Relaxed crystal structures

CaPt2 (Fd-3m), relaxed in r2SCAN+rVV10:
{"group": "Fd-3m", "origin": 2, "cell": {"a": 7.621}, "sites": [["Ca", "8a", 0.125, 0.125, 0.125], ["Pt", "16d", 0.5, 0.5, 0.5]]}

PdAg7 (Fm-3m), relaxed in r2SCAN+rVV10:
{"group": "Fm-3m", "cell": {"a": 8.097}, "sites": [["Pd", "4a", 0, 0, 0], ["Ag", "4b", 0.5, 0.5, 0.5], ["Ag", "24d", 0, 0.25, 0.25]]}

CuAl5 (P4/mmm), relaxed in r2SCAN+rVV10:
{"group": "P4/mmm", "cell": {"a": 2.807, "c": 11.401}, "sites": [["Cu", "1a", 0, 0, 0], ["Al", "1d", 0.5, 0.5, 0.5], ["Al", "2g", 0, 0, 0.3244], ["Al", "2h", 0.5, 0.5, 0.1454]]}

Sc6O (P-31m), relaxed in r2SCAN+rVV10:
{"group": "P-31m", "cell": {"a": 5.637, "c": 5.271}, "sites": [["Sc", "6k", 0.3232, 0, 0.2492], ["O", "1a", 0, 0, 0]]}

Sc6O (P-31m), relaxed in PBEsol:
{"group": "P-31m", "cell": {"a": 5.633, "c": 5.126}, "sites": [["Sc", "6k", 0.3232, 0, 0.2462], ["O", "1a", 0, 0, 0]]}

Sc6O (R-3), relaxed in r2SCAN+rVV10:
{"group": "R-3", "cell": {"a": 5.638, "c": 15.812}, "sites": [["Sc", "18f", 0.3239, 0.0005, 0.0826], ["O", "3a", 0, 0, 0]]}

Cu7Au (Fm-3m), relaxed in r2SCAN+rVV10:
{"group": "Fm-3m", "cell": {"a": 7.3}, "sites": [["Cu", "4a", 0, 0, 0], ["Cu", "24d", 0, 0.25, 0.25], ["Au", "4b", 0.5, 0.5, 0.5]]}

Cu7Au (P4/mmm), relaxed in r2SCAN+rVV10:
{"group": "P4/mmm", "cell": {"a": 3.653, "c": 7.245}, "sites": [["Au", "1a", 0, 0, 0], ["Cu", "1c", 0.5, 0.5, 0], ["Cu", "4i", 0, 0.5, 0.2631], ["Cu", "1b", 0, 0, 0.5], ["Cu", "1d", 0.5, 0.5, 0.5]]}
